Relaxed structures from a DFT study of these cases:
- MoO2Br2 adsorbed on a full inhibitor layer of acetylacetone (enol) (bound by Hacac + OH* → C5H7O2* + H2O; 3.6 per nm²) on amorphous Al2O3 with 7.2 OH per nm²
- the reaction [C5H7O2]* + MoO2Br2 → Br* + [C5H7O2]MoO2Br* at a full inhibitor layer of acetylacetone (enol) (bound by Hacac + OH* → C5H7O2* + H2O; 3.6 per nm²) on amorphous Al2O3 with 7.2 OH per nm²
- the reaction MoO2Br2 → MoO2Br* + Br* at a full inhibitor layer of acetylacetone (enol) (bound by Hacac + OH* → C5H7O2* + H2O; 3.6 per nm²) on amorphous Al2O3 with 7.2 OH per nm²
- the reaction O-H* + MoO2Br2 → O-MoO2Br* + HBr at a full inhibitor layer of acetylacetone (enol) (bound by Hacac + OH* → C5H7O2* + H2O; 3.6 per nm²) on amorphous Al2O3 with 7.2 OH per nm²
- MoO2Br2 adsorbed on a full inhibitor layer of acetylacetone (enol) (bound by Hacac + OH* → C5H7O2* + H2O; 3.6 per nm²), less one molecule per cell, on amorphous Al2O3 with 7.2 OH per nm²
- the reaction O-H* + MoO2Br2 → O-MoO2Br* + HBr at a full inhibitor layer of acetylacetone (enol) (bound by Hacac + OH* → C5H7O2* + H2O; 3.6 per nm²), less one molecule per cell, on amorphous Al2O3 with 7.2 OH per nm²
- the reaction MoO2Br2 → MoO2Br* + Br* at a full inhibitor layer of acetylacetone (enol) (bound by Hacac + OH* → C5H7O2* + H2O; 3.6 per nm²), less one molecule per cell, on amorphous Al2O3 with 7.2 OH per nm²

They can include metastable forms and reference structures, such as a clean host or a free molecule. Learned potentials proposed many of the starting structures, and made any amorphous part.

A slab (Al36Br2C20H38MoO67), relaxed in r2SCAN+rVV10 with the first 52 atoms held:
164
Lattice="10.3634 0 0 -0.0736 10.699 0 0 0 32.5" pbc="T T F"
H 0.559 4.656 6
H 9.607 0.713 6.199
H 5.632 10.403 6.731
O 0.467 5.129 6.829
O 9.748 10.666 6.761
H 9.216 6.821 7.071
O 5.081 10.394 7.52
H 5.85 3.325 7.611
H 1.074 0.032 7.696
O 8.667 6.339 7.703
O 9.895 2.857 7.856
O 7.309 9.059 7.923
O 7.394 1.112 8.008
O 5.21 2.731 8.013
O 2.407 3.369 8.13
Al 9.449 4.684 8.081
Al 1.776 5.05 8.104
O 2.843 6.349 8.106
Al 8.641 10.293 8.097
O 1.708 0.529 8.281
Al 1.059 2.227 8.485
Al 5.694 1.061 8.626
O 7.882 4.029 8.639
O 9.609 8.793 8.656
Al 8.473 2.212 8.85
Al 5.698 9.097 8.78
Al 8.071 7.672 8.858
O 3.776 9.044 9.201
Al 3.864 3.176 9.336
O 0.419 4.942 9.326
O 9.387 0.712 9.424
Al 3.141 7.388 9.432
O 4.031 1.361 9.509
O 6.329 7.542 9.528
Al 2.936 10.63 9.5
O 5.972 10.427 9.972
Al 6.879 4.149 10.114
O 0.801 2.328 10.245
O 5.134 4.168 10.174
Al 10.305 8.272 10.16
O 1.593 7.613 10.329
O 9.011 7.104 10.36
O 7.605 2.534 10.503
O 2.728 4.054 10.619
Al 0.226 0.58 10.739
O 4.096 6.629 10.674
Al 0.954 4.024 10.781
O 1.936 10.629 10.955
O 7.274 5.504 11.122
Al 5.875 6.843 11.183
O 9.971 9.604 11.252
Al 4.009 4.947 11.604
Al 5.916 10.129 11.648
Al 8.882 5.949 11.734
O 10.03 4.581 11.935
Al 8.055 1.832 12.076
Al 1.985 7.275 12.08
O 9.747 1.29 12.198
O 6.44 8.439 12.187
O 6.87 0.631 12.53
O 2.457 5.645 12.533
O 4.41 10.467 12.547
O 5.228 5.966 12.597
O 4.557 3.514 12.705
O 0.246 7.423 12.669
Al 2.551 10.384 12.693
Al 10.081 9.126 12.905
O 2.722 8.538 13.077
O 7.758 3.181 13.172
O 2.374 1.365 13.382
O 8.627 5.938 13.627
O 0.84 10.234 13.572
Al 0.357 1.222 13.731
Al 6.07 3.294 13.691
Al 3.555 2.559 13.815
Al 9.552 4.294 13.808
Al 7.098 8.44 13.879
Al 5.38 0.186 14.065
O 0.376 2.972 14.057
O 8.872 8.623 14.109
Al 2.283 5.315 14.259
Al 5.172 6.095 14.294
O 5.141 1.881 14.473
H 1.233 3.26 14.492
Al 10.022 7.002 14.459
O 0.581 5.493 14.585
O 6.717 9.982 14.671
O 2.738 3.747 14.774
O 6.048 4.644 14.806
O 3.519 6.549 14.789
O 6.513 7.106 14.822
O 9.297 1.046 14.903
Al 2.925 8.264 14.954
O 3.966 9.836 15.028
O 1.057 8.086 15.2
Al 7.542 5.545 15.37
O 8.678 4.058 15.467
H 0.674 8.886 15.611
Al 8.182 10.445 15.673
H 4.103 9.997 15.98
Al 9.064 2.454 16.129
O 8.997 6.664 16.108
O 7.612 1.314 16.539
O 9.772 9.918 16.574
O 0.445 2.28 16.667
H 2.76 5.584 16.828
O 3.224 8.257 16.842
H 2.99 3.038 16.868
O 7.312 9.387 16.998
O 6.705 5.652 17.05
O 5.056 0.584 17.235
H 4.455 5.718 17.194
H 0.911 5.831 17.191
H 0.882 7.568 17.308
O 5.55 3.215 17.353
C 9.363 6.547 17.369
H 2.777 1.405 17.48
C 3.457 5.949 17.574
H 1.671 10.006 17.638
Mo 6.21 1.715 17.704
C 2.559 2.454 17.687
C 1.093 2.664 17.705
C 0.425 6.666 17.698
C 3.323 7.43 17.834
C 9.902 9.938 17.857
O 8.62 2.916 18.047
C 7.17 5.844 18.206
C 7.596 9.362 18.24
C 8.496 6.243 18.395
C 0.906 10.045 18.407
H 3.311 5.381 18.492
H 3.025 2.726 18.632
H 5.888 8.184 18.599
C 8.829 9.794 18.73
C 0.465 3.203 18.826
H 0.598 6.582 18.767
H 1.092 0.276 18.97
C 9.445 3.22 18.985
H 1.087 9.237 19.116
C 3.355 7.8 19.173
C 6.546 8.849 19.15
O 3.549 10.172 19.192
H 5.902 4.575 19.338
H 5.402 6.252 19.31
C 6.273 5.6 19.375
H 8.892 6.281 19.399
H 5.919 9.684 19.475
H 1.078 3.479 19.672
C 3.482 9.096 19.783
H 9.024 9.773 19.793
H 3.359 6.971 19.872
H 6.961 8.371 20.037
Br 6.111 1.614 20.166
H 7.897 3.888 20.32
H 6.778 5.787 20.32
C 8.916 3.522 20.352
H 8.918 2.601 20.942
H 9.564 4.236 20.86
C 3.575 9.08 21.303
H 7.475 0.162 21.562
H 4.427 8.479 21.634
H 2.679 8.631 21.741
H 3.688 10.098 21.67
Br 8.179 10.238 22.595

A slab (Al36BrC20H37MoO67), relaxed in r2SCAN+rVV10 with the first 52 atoms held:
162
Lattice="10.3634 0 0 -0.0736 10.699 0 0 0 32.5" pbc="T T F"
H 0.559 4.656 6
H 9.607 0.713 6.199
H 5.632 10.403 6.731
O 0.467 5.129 6.829
O 9.748 10.666 6.761
H 9.216 6.821 7.071
O 5.081 10.394 7.52
H 5.85 3.325 7.611
H 1.074 0.032 7.696
O 8.667 6.339 7.703
O 9.895 2.857 7.856
O 7.309 9.059 7.923
O 7.394 1.112 8.008
O 5.21 2.731 8.013
O 2.407 3.369 8.13
Al 9.449 4.684 8.081
Al 1.776 5.05 8.104
O 2.843 6.349 8.106
Al 8.641 10.293 8.097
O 1.708 0.529 8.281
Al 1.059 2.227 8.485
Al 5.694 1.061 8.626
O 7.882 4.029 8.639
O 9.609 8.793 8.656
Al 8.473 2.212 8.85
Al 5.698 9.097 8.78
Al 8.071 7.672 8.858
O 3.776 9.044 9.201
Al 3.864 3.176 9.336
O 0.419 4.942 9.326
O 9.387 0.712 9.424
Al 3.141 7.388 9.432
O 4.031 1.361 9.509
O 6.329 7.542 9.528
Al 2.936 10.63 9.5
O 5.972 10.427 9.972
Al 6.879 4.149 10.114
O 0.801 2.328 10.245
O 5.134 4.168 10.174
Al 10.305 8.272 10.16
O 1.593 7.613 10.329
O 9.011 7.104 10.36
O 7.605 2.534 10.503
O 2.728 4.054 10.619
Al 0.226 0.58 10.739
O 4.096 6.629 10.674
Al 0.954 4.024 10.781
O 1.936 10.629 10.955
O 7.274 5.504 11.122
Al 5.875 6.843 11.183
O 9.971 9.604 11.252
Al 4.009 4.947 11.604
Al 5.917 10.129 11.649
Al 8.881 5.95 11.733
O 10.03 4.583 11.934
Al 8.056 1.832 12.075
Al 1.984 7.276 12.081
O 9.747 1.289 12.198
O 6.442 8.438 12.19
O 6.87 0.633 12.529
O 2.456 5.646 12.532
O 4.411 10.466 12.548
O 5.228 5.966 12.597
O 4.558 3.512 12.703
O 0.245 7.425 12.672
Al 2.553 10.383 12.693
Al 10.08 9.128 12.906
O 2.722 8.538 13.078
O 7.759 3.182 13.169
O 2.377 1.363 13.382
O 8.628 5.939 13.627
O 0.841 10.234 13.573
Al 0.359 1.222 13.73
Al 6.071 3.291 13.689
Al 3.556 2.558 13.814
Al 9.552 4.294 13.806
Al 7.097 8.441 13.882
O 0.379 2.974 14.046
Al 5.381 0.185 14.066
O 8.874 8.628 14.117
Al 2.284 5.316 14.257
Al 5.172 6.093 14.294
O 5.142 1.88 14.475
H 1.233 3.26 14.486
Al 10.023 7.002 14.461
O 0.582 5.493 14.585
O 6.72 9.987 14.669
O 2.74 3.748 14.771
O 6.048 4.641 14.805
O 3.52 6.548 14.789
O 6.514 7.103 14.823
O 9.3 1.045 14.901
Al 2.926 8.263 14.955
O 3.97 9.831 15.032
O 1.058 8.085 15.203
Al 7.543 5.539 15.368
O 8.68 4.053 15.462
H 0.678 8.886 15.615
Al 8.195 10.437 15.671
H 4.112 9.994 15.982
Al 9.076 2.452 16.132
O 8.996 6.661 16.109
O 7.635 1.297 16.564
O 0.468 2.273 16.641
O 9.78 9.931 16.596
H 2.76 5.569 16.822
O 3.221 8.248 16.846
H 3.034 3.029 16.853
O 6.705 5.635 17.05
O 7.323 9.351 16.972
O 5.066 0.551 17.244
H 4.453 5.708 17.186
H 0.93 5.891 17.168
H 0.849 7.62 17.347
H 2.792 1.375 17.391
O 5.567 3.188 17.398
C 9.361 6.545 17.37
C 2.592 2.417 17.645
C 3.456 5.936 17.567
Mo 6.223 1.677 17.722
C 1.131 2.652 17.671
C 0.419 6.692 17.704
H 1.664 9.923 17.707
C 3.316 7.415 17.834
C 9.89 9.923 17.882
O 8.668 2.935 18.032
C 7.173 5.817 18.205
C 7.584 9.312 18.218
C 8.497 6.223 18.394
H 3.312 5.363 18.483
H 5.878 8.119 18.528
C 0.884 10.051 18.453
H 3.063 2.642 18.6
C 8.807 9.743 18.735
C 0.52 3.208 18.794
H 0.594 6.578 18.77
H 1.082 0.337 18.911
C 9.501 3.24 18.959
C 6.515 8.788 19.098
C 3.34 7.778 19.175
H 1.033 9.321 19.247
O 3.542 10.151 19.218
H 5.935 4.523 19.342
H 5.395 6.189 19.308
C 6.281 5.558 19.376
H 8.895 6.259 19.397
H 5.877 9.619 19.406
H 1.143 3.481 19.634
C 3.465 9.068 19.796
H 8.978 9.718 19.802
H 3.342 6.944 19.869
H 6.908 8.31 19.995
Br 6.268 1.507 20.161
C 8.981 3.554 20.328
H 7.958 3.908 20.298
H 6.783 5.759 20.32
H 9.626 4.28 20.822
H 8.994 2.639 20.926
C 3.536 9.038 21.318
H 4.34 8.381 21.66
H 2.606 8.644 21.737
H 3.703 10.046 21.693

A slab (Al36Br2C20H38MoO67), relaxed in r2SCAN+rVV10 with the first 52 atoms held:
164
Lattice="10.3634 0 0 -0.0736 10.699 0 0 0 32.5" pbc="T T F"
H 0.559 4.656 6
H 9.607 0.713 6.199
H 5.632 10.403 6.731
O 0.467 5.129 6.829
O 9.748 10.666 6.761
H 9.216 6.821 7.071
O 5.081 10.394 7.52
H 5.85 3.325 7.611
H 1.074 0.032 7.696
O 8.667 6.339 7.703
O 9.895 2.857 7.856
O 7.309 9.059 7.923
O 7.394 1.112 8.008
O 5.21 2.731 8.013
O 2.407 3.369 8.13
Al 9.449 4.684 8.081
Al 1.776 5.05 8.104
O 2.843 6.349 8.106
Al 8.641 10.293 8.097
O 1.708 0.529 8.281
Al 1.059 2.227 8.485
Al 5.694 1.061 8.626
O 7.882 4.029 8.639
O 9.609 8.793 8.656
Al 8.473 2.212 8.85
Al 5.698 9.097 8.78
Al 8.071 7.672 8.858
O 3.776 9.044 9.201
Al 3.864 3.176 9.336
O 0.419 4.942 9.326
O 9.387 0.712 9.424
Al 3.141 7.388 9.432
O 4.031 1.361 9.509
O 6.329 7.542 9.528
Al 2.936 10.63 9.5
O 5.972 10.427 9.972
Al 6.879 4.149 10.114
O 0.801 2.328 10.245
O 5.134 4.168 10.174
Al 10.305 8.272 10.16
O 1.593 7.613 10.329
O 9.011 7.104 10.36
O 7.605 2.534 10.503
O 2.728 4.054 10.619
Al 0.226 0.58 10.739
O 4.096 6.629 10.674
Al 0.954 4.024 10.781
O 1.936 10.629 10.955
O 7.274 5.504 11.122
Al 5.875 6.843 11.183
O 9.971 9.604 11.252
Al 4.009 4.947 11.604
Al 8.904 5.945 11.739
Al 5.897 10.157 11.652
O 10.014 4.534 11.948
Al 8.054 1.833 12.091
Al 2.006 7.219 12.068
O 9.742 1.289 12.221
O 6.4 8.5 12.227
O 4.381 10.526 12.521
O 6.825 0.665 12.581
O 2.475 5.577 12.595
O 5.218 5.992 12.594
O 0.268 7.36 12.611
Al 2.543 10.377 12.646
O 4.573 3.547 12.736
Al 10.095 9.098 12.887
O 2.783 8.488 13.02
O 2.296 1.434 13.182
O 7.761 3.167 13.237
O 0.927 10.169 13.505
O 8.607 5.903 13.619
Al 3.504 2.525 13.661
Al 0.314 1.118 13.806
Al 6.069 3.305 13.809
Al 9.375 4.201 13.854
O 8.86 8.502 13.95
Al 7.114 8.57 13.917
Al 5.319 0.194 14.061
O 0.207 2.893 14.191
Al 2.259 5.283 14.33
Al 5.163 6.169 14.281
Al 10.008 6.962 14.39
O 4.996 1.885 14.506
O 0.573 5.451 14.636
O 6.054 4.74 14.803
O 3.501 6.527 14.835
O 6.472 7.217 14.829
O 6.651 10.074 14.809
O 9.395 0.532 14.878
O 2.882 3.688 14.947
Al 2.892 8.261 14.887
H 0.657 3.095 15.02
O 3.959 9.812 14.955
O 1.045 8.046 15.077
H 0.733 8.934 15.305
Al 7.532 5.72 15.362
O 8.609 4.272 15.558
Al 7.947 0.382 15.703
H 3.944 10.03 15.905
O 8.967 6.921 16.04
O 7.281 2.027 16.06
Br 1.786 0.98 16.214
H 6.447 2.007 16.562
Mo 3.4 2.905 16.756
O 3.006 8.445 16.778
O 4.88 3.703 16.937
H 10.029 9.352 16.873
Al 8.46 3.244 16.975
O 6.78 5.736 17.074
H 2.387 5.876 17.119
H 4.149 5.975 17.11
C 9.052 7.485 17.219
H 0.749 8.052 17.328
O 7.621 10.335 17.328
O 9.496 1.846 17.532
C 10.126 8.465 17.509
C 3.257 6.243 17.672
C 3.099 7.713 17.839
Br 4.605 0.967 17.884
O 2.411 3.586 17.93
O 9.556 4.438 17.972
C 7.044 6.387 18.124
C 8.16 7.218 18.236
O 7.252 3.196 18.358
H 10.067 8.809 18.537
H 3.272 5.732 18.63
C 7.71 10.457 18.599
C 9.644 1.412 18.733
H 6.069 9.09 18.788
O 1.829 10.166 18.909
H 0.528 6.326 19.081
C 3.044 8.181 19.142
H 0.799 2.837 19.186
C 9.518 4.698 19.212
H 5.556 5.331 19.21
H 5.337 7.075 19.153
H 8.336 7.711 19.178
C 8.76 0.474 19.282
C 6.081 6.282 19.259
H 1.207 1.134 19.42
C 6.674 9.737 19.416
C 0.416 1.892 19.549
C 7.416 3.501 19.589
C 2.547 9.438 19.594
H 1.167 4.885 19.836
C 0.277 5.517 19.766
H 3.308 7.465 19.912
H 6.014 10.479 19.873
H 5.374 3.11 20.048
C 8.502 4.231 20.063
H 6.575 6.412 20.22
H 7.128 9.169 20.229
H 8.831 0.3 20.348
C 6.351 3.022 20.524
H 0.161 1.93 20.608
H 6.513 1.956 20.71
H 0.049 5.92 20.752
H 3.455 0.129 20.965
C 2.872 9.862 21.017
H 8.548 4.473 21.115
H 6.37 3.551 21.475
H 3.505 9.148 21.546
H 1.947 10.016 21.578

A slab (Al36C20H38O65), relaxed in r2SCAN+rVV10 with the first 52 atoms held:
159
Lattice="10.3634 0 0 -0.0736 10.699 0 0 0 30" pbc="T T F"
H 0.559 4.656 6
H 9.607 0.713 6.199
H 5.632 10.403 6.731
O 0.467 5.129 6.829
O 9.748 10.666 6.761
H 9.216 6.821 7.071
O 5.081 10.394 7.52
H 5.85 3.325 7.611
H 1.074 0.032 7.696
O 8.667 6.339 7.703
O 9.895 2.857 7.856
O 7.309 9.059 7.923
O 7.394 1.112 8.008
O 5.21 2.731 8.013
O 2.407 3.369 8.13
Al 9.449 4.684 8.081
Al 1.776 5.05 8.104
O 2.843 6.349 8.106
Al 8.641 10.293 8.097
O 1.708 0.529 8.281
Al 1.059 2.227 8.485
Al 5.694 1.061 8.626
O 7.882 4.029 8.639
O 9.609 8.793 8.656
Al 8.473 2.212 8.85
Al 5.698 9.097 8.78
Al 8.071 7.672 8.858
O 3.776 9.044 9.201
Al 3.864 3.176 9.336
O 0.419 4.942 9.326
O 9.387 0.712 9.424
Al 3.141 7.388 9.432
O 4.031 1.361 9.509
O 6.329 7.542 9.528
Al 2.936 10.63 9.5
O 5.972 10.427 9.972
Al 6.879 4.149 10.114
O 0.801 2.328 10.245
O 5.134 4.168 10.174
Al 10.305 8.272 10.16
O 1.593 7.613 10.329
O 9.011 7.104 10.36
O 7.605 2.534 10.503
O 2.728 4.054 10.619
Al 0.226 0.58 10.739
O 4.096 6.629 10.674
Al 0.954 4.024 10.781
O 1.936 10.629 10.955
O 7.274 5.504 11.122
Al 5.875 6.843 11.183
O 9.971 9.604 11.252
Al 4.009 4.947 11.604
Al 8.874 5.955 11.73
Al 5.97 10.127 11.665
O 10.032 4.602 11.933
Al 8.093 1.824 12.06
Al 1.975 7.264 12.074
O 9.793 1.314 12.202
O 6.418 8.403 12.183
O 7.074 0.499 12.538
O 2.461 5.645 12.547
O 4.442 10.467 12.539
O 5.221 5.974 12.616
O 4.565 3.513 12.703
O 0.243 7.446 12.687
Al 2.563 10.38 12.68
Al 10.081 9.156 12.903
O 2.728 8.522 13.058
O 7.73 3.141 13.163
O 2.386 1.384 13.347
O 0.876 10.243 13.535
O 8.626 5.965 13.622
Al 0.456 1.254 13.698
Al 6.064 3.245 13.709
Al 3.546 2.581 13.807
Al 9.615 4.333 13.811
Al 7.051 8.389 13.869
O 0.444 3.015 13.985
O 8.804 8.715 14.047
Al 5.201 0.117 14.158
Al 2.293 5.326 14.277
Al 5.149 6.063 14.319
O 5.092 1.843 14.455
H 1.237 3.279 14.527
Al 10.007 7.032 14.455
O 0.587 5.527 14.575
O 6.539 9.874 14.727
O 2.779 3.772 14.799
O 6.032 4.606 14.823
O 3.505 6.561 14.842
O 9.482 1.044 14.95
O 6.512 7.061 14.869
Al 2.843 8.296 14.914
O 3.759 9.933 15.009
O 0.983 8.14 15.192
Al 8.086 10.612 15.307
O 8.701 4.063 15.42
Al 7.549 5.496 15.353
H 0.691 8.824 15.823
O 7.415 1.426 16.008
H 3.775 10.183 15.986
Al 8.994 2.449 16.122
O 9.027 6.639 16.109
H 6.643 1.529 16.57
O 8.752 9.65 16.629
O 0.406 2.627 16.663
O 3.094 8.333 16.738
H 1.167 6.175 16.829
H 2.785 3.466 17
O 6.801 5.462 17.092
C 9.504 6.382 17.308
O 4.235 0.125 17.443
H 6.828 8.055 17.459
H 2.996 5.905 17.638
C 0.563 6.648 17.601
H 0.792 7.713 17.581
H 2.85 1.85 17.654
H 4.709 6.219 17.691
H 6.352 9.708 17.702
O 0.91 10.111 17.682
C 0.953 2.757 17.805
C 2.435 2.851 17.831
O 8.489 2.534 17.945
C 3.548 7.977 17.868
C 8.434 9.382 17.859
C 3.75 6.513 18.128
C 7.031 8.938 18.074
C 7.395 5.502 18.206
C 8.736 5.864 18.331
H 0.822 6.244 18.577
C 4.176 10.273 18.569
H 2.801 3.223 18.788
C 3.908 8.908 18.836
C 0.312 9.998 18.755
C 9.324 9.514 18.894
C 9.207 2.558 19.003
C 0.217 2.755 19
H 6.805 8.727 19.118
H 5.868 4.407 19.22
H 3.774 6.291 19.195
H 9.212 5.758 19.294
C 6.599 5.187 19.433
H 5.811 0.558 19.632
C 4.728 0.423 19.728
H 4.276 1.413 19.661
H 6.053 6.088 19.725
H 4.14 8.541 19.828
H 1.908 0.338 19.853
H 0.748 2.797 19.941
H 8.963 9.292 19.892
C 1.022 10.342 20.053
H 7.466 2.64 20.247
C 8.489 2.272 20.288
H 7.242 4.901 20.262
H 8.439 1.183 20.395
H 1.456 9.428 20.471
H 4.441 10.679 20.701
H 0.412 0.063 20.793
H 9.01 2.677 21.155

A slab (Al36Br2C20H38MoO67), relaxed in r2SCAN+rVV10 with the first 52 atoms held:
164
Lattice="10.3634 0 0 -0.0736 10.699 0 0 0 32.5" pbc="T T F"
H 0.559 4.656 6
H 9.607 0.713 6.199
H 5.632 10.403 6.731
O 0.467 5.129 6.829
O 9.748 10.666 6.761
H 9.216 6.821 7.071
O 5.081 10.394 7.52
H 5.85 3.325 7.611
H 1.074 0.032 7.696
O 8.667 6.339 7.703
O 9.895 2.857 7.856
O 7.309 9.059 7.923
O 7.394 1.112 8.008
O 5.21 2.731 8.013
O 2.407 3.369 8.13
Al 9.449 4.684 8.081
Al 1.776 5.05 8.104
O 2.843 6.349 8.106
Al 8.641 10.293 8.097
O 1.708 0.529 8.281
Al 1.059 2.227 8.485
Al 5.694 1.061 8.626
O 7.882 4.029 8.639
O 9.609 8.793 8.656
Al 8.473 2.212 8.85
Al 5.698 9.097 8.78
Al 8.071 7.672 8.858
O 3.776 9.044 9.201
Al 3.864 3.176 9.336
O 0.419 4.942 9.326
O 9.387 0.712 9.424
Al 3.141 7.388 9.432
O 4.031 1.361 9.509
O 6.329 7.542 9.528
Al 2.936 10.63 9.5
O 5.972 10.427 9.972
Al 6.879 4.149 10.114
O 0.801 2.328 10.245
O 5.134 4.168 10.174
Al 10.305 8.272 10.16
O 1.593 7.613 10.329
O 9.011 7.104 10.36
O 7.605 2.534 10.503
O 2.728 4.054 10.619
Al 0.226 0.58 10.739
O 4.096 6.629 10.674
Al 0.954 4.024 10.781
O 1.936 10.629 10.955
O 7.274 5.504 11.122
Al 5.875 6.843 11.183
O 9.971 9.604 11.252
Al 4.009 4.947 11.604
Al 8.877 5.955 11.725
Al 5.949 10.119 11.654
O 10.023 4.591 11.918
Al 8.067 1.826 12.071
Al 1.985 7.264 12.068
O 9.76 1.29 12.211
O 6.437 8.425 12.2
O 2.473 5.649 12.543
O 4.433 10.47 12.523
O 6.96 0.557 12.577
O 5.219 5.986 12.616
O 4.569 3.52 12.696
O 0.255 7.426 12.656
Al 2.569 10.387 12.684
Al 10.102 9.133 12.903
O 2.727 8.53 13.055
O 7.74 3.159 13.166
O 2.381 1.384 13.349
O 8.612 5.952 13.598
O 0.871 10.241 13.551
Al 0.442 1.251 13.706
Al 6.067 3.271 13.711
Al 3.549 2.583 13.801
Al 9.58 4.318 13.791
Al 7.096 8.407 13.89
O 0.429 3.012 13.968
Al 5.32 0.166 14.09
O 8.855 8.626 14.053
Al 2.285 5.331 14.269
Al 5.146 6.087 14.319
O 5.101 1.866 14.449
Al 9.992 7.007 14.427
H 1.223 3.286 14.502
O 0.575 5.507 14.543
O 2.776 3.778 14.782
O 6.026 4.63 14.82
O 6.64 9.912 14.761
O 3.498 6.572 14.852
O 6.503 7.088 14.866
Al 2.859 8.306 14.912
O 9.483 1.083 14.99
O 3.864 9.918 14.955
O 0.998 8.087 15.165
O 8.696 4.092 15.421
Al 7.535 5.52 15.362
Al 8.146 0.029 15.458
H 0.672 8.767 15.775
H 3.873 10.16 15.9
O 7.405 1.561 16.031
O 9.009 6.612 16.09
Al 9.029 2.522 16.165
H 6.637 1.638 16.606
O 0.451 2.7 16.67
O 3.048 8.473 16.738
H 1.092 5.957 16.766
H 2.829 3.561 16.957
O 6.745 5.514 17.085
O 5.114 0.301 17.312
C 9.468 6.328 17.29
Br 9.078 9.704 17.32
H 3.142 5.89 17.386
H 5.861 8.629 17.393
H 0.831 7.515 17.546
C 0.544 6.466 17.557
H 2.903 1.978 17.709
H 4.708 6.571 17.673
C 1.009 2.858 17.804
C 2.492 2.987 17.82
C 3.108 7.962 17.914
O 8.541 2.626 17.977
C 3.678 6.582 18.033
O 1.964 10.655 18.023
C 7.322 5.58 18.207
C 8.671 5.909 18.334
C 5.913 9.064 18.39
C 5.339 10.442 18.366
H 0.796 6.042 18.526
H 6.965 9.118 18.678
H 2.845 3.419 18.757
C 9.274 2.683 19.025
C 0.282 2.878 19.004
C 2.683 8.642 19.04
C 2.077 9.944 19.023
H 3.643 6.215 19.059
H 5.394 8.444 19.119
H 5.81 4.47 19.217
H 9.141 5.806 19.3
H 4.754 1.478 19.449
C 6.509 5.28 19.428
C 5.23 0.516 19.601
H 5.924 6.165 19.687
H 0.818 2.946 19.94
H 2.757 8.124 19.989
H 0.461 10.66 20.22
C 8.568 2.448 20.327
H 7.528 2.762 20.256
H 7.145 5.039 20.278
C 1.529 10.463 20.345
H 8.579 1.37 20.522
H 2.076 0.721 20.577
C 5.617 0.212 20.851
O 8.29 7.79 21.091
O 6.119 9.712 21.129
H 9.065 2.939 21.164
H 1.671 9.774 21.179
H 4.957 2.025 21.764
C 5.465 1.102 22.034
Mo 7.578 8.984 22.041
H 6.448 1.35 22.447
O 8.73 10.169 22.363
H 4.895 0.593 22.816
Br 6.823 8.021 24.12
